Relaxed structures from a DFT study of a free-standing (100) film of 6 cation layers cut from monoclinic (P21/c) ZrO2; with 1 × (O replaced by NH) on each face per 28 Å² cell

They can include metastable forms, forms that only their symmetry keeps from distorting, and reference structures, such as a clean host or a free molecule. Many lattices were held, and may come from another functional. Learned potentials proposed many of the starting structures, and made any amorphous part.

A film (2 H, 2 N, 22 O and 12 Zr atoms), relaxed in r2SCAN+rVV10:
38
Lattice="5.2336 0 0 0 5.2913 0 0 0 30.2" pbc="T T F"
H 0.819 1 6.997
O 1.142 1.497 7.752
O 1.337 4.198 7.794
Zr 2.266 0.176 9.049
Zr 0.293 3.039 9.021
O 3.902 4.218 9.627
O 3.888 1.572 9.706
O 1.34 1.663 10.293
N 1.244 4.294 10.389
Zr 4.997 0.34 11.182
Zr 2.824 2.961 11.175
O 4.459 2.172 12.179
O 3.434 4.781 12.171
O 0.812 0.278 12.969
O 1.845 2.89 12.973
Zr 0.225 2.098 13.975
Zr 2.401 4.742 13.97
O 3.881 0.75 14.819
O 3.975 3.392 14.841
O 1.361 0.869 15.382
O 1.264 3.517 15.36
Zr 2.839 2.168 16.231
Zr 5.016 4.812 16.226
O 4.43 1.346 17.231
O 3.394 4.027 17.226
O 1.808 2.136 18.032
O 0.779 4.743 18.024
Zr 0.243 1.291 19.018
Zr 2.418 3.963 19.025
N 3.998 2.63 19.811
O 3.899 5.26 19.906
O 1.352 0.063 20.494
O 1.341 2.709 20.573
Zr 2.975 1.458 21.151
Zr 4.948 3.887 21.179
O 4.1 0.138 22.447
O 3.903 2.728 22.406
H 4.422 0.634 23.203

A film (2 H, 2 N, 22 O and 12 Zr atoms), relaxed in r2SCAN+rVV10:
38
Lattice="5.2336 0 0 0 5.2913 0 0 0 30.2" pbc="T T F"
H 1.791 3.6 7.019
O 1.26 1.508 7.815
O 1.47 4.097 7.775
Zr 2.309 0.353 9.042
Zr 0.337 2.782 9.071
O 3.935 1.534 9.648
O 3.949 4.181 9.727
O 1.262 4.273 10.315
N 1.36 1.612 10.41
Zr 5.012 0.277 11.196
Zr 2.839 2.951 11.203
O 4.406 2.104 12.188
O 3.377 4.786 12.2
O 0.757 0.212 12.997
O 1.793 2.891 12.989
Zr 0.2 2.066 13.989
Zr 2.378 4.715 13.997
O 3.954 3.365 14.845
O 3.857 0.723 14.854
O 1.337 0.843 15.388
O 1.24 3.484 15.397
Zr 2.822 2.141 16.237
Zr 5.001 4.786 16.261
O 4.426 1.34 17.247
O 3.383 3.979 17.245
O 1.799 2.093 18.047
O 0.761 4.718 18.057
Zr 0.206 1.307 19.041
Zr 2.39 3.886 19.043
O 3.863 5.249 19.795
N 3.965 2.592 19.928
O 1.311 0.036 20.512
O 1.311 2.684 20.611
Zr 2.926 1.299 21.2
Zr 4.909 3.985 21.154
O 3.95 0.025 22.335
O 3.84 2.726 22.57
H 3.462 3.368 23.181

A film (2 H, 2 N, 22 O and 12 Zr atoms), relaxed in r2SCAN+rVV10:
38
Lattice="5.2336 0 0 0 5.2913 0 0 0 30.3" pbc="T T F"
H 0.822 1.004 6.994
O 1.147 1.503 7.746
O 1.343 4.205 7.788
Zr 2.271 0.183 9.043
Zr 0.299 3.046 9.015
O 3.906 4.225 9.622
O 3.894 1.579 9.699
O 1.345 1.671 10.288
N 1.248 4.302 10.383
Zr 5 0.348 11.175
Zr 2.829 2.968 11.169
O 4.461 2.179 12.174
O 3.439 4.789 12.166
O 0.816 0.289 12.961
O 1.846 2.901 12.967
Zr 0.232 2.109 13.97
Zr 2.4 4.752 13.964
O 3.886 0.756 14.82
O 3.977 3.401 14.834
O 1.363 0.88 15.372
O 1.269 3.53 15.357
Zr 2.85 2.173 16.227
Zr 5.009 4.819 16.221
O 4.414 1.33 17.25
O 3.435 3.988 17.251
O 1.785 2.145 18.006
O 0.828 4.781 17.995
Zr 0.261 1.286 19.034
Zr 2.366 3.943 19.029
O 3.96 2.566 19.783
O 3.915 5.205 19.857
O 1.399 0.063 20.433
O 1.248 2.718 20.488
Zr 2.975 1.388 21.219
Zr 4.898 4.001 21.254
O 3.548 2.989 22.273
N 4.367 0.386 22.363
H 4.56 0.706 23.306
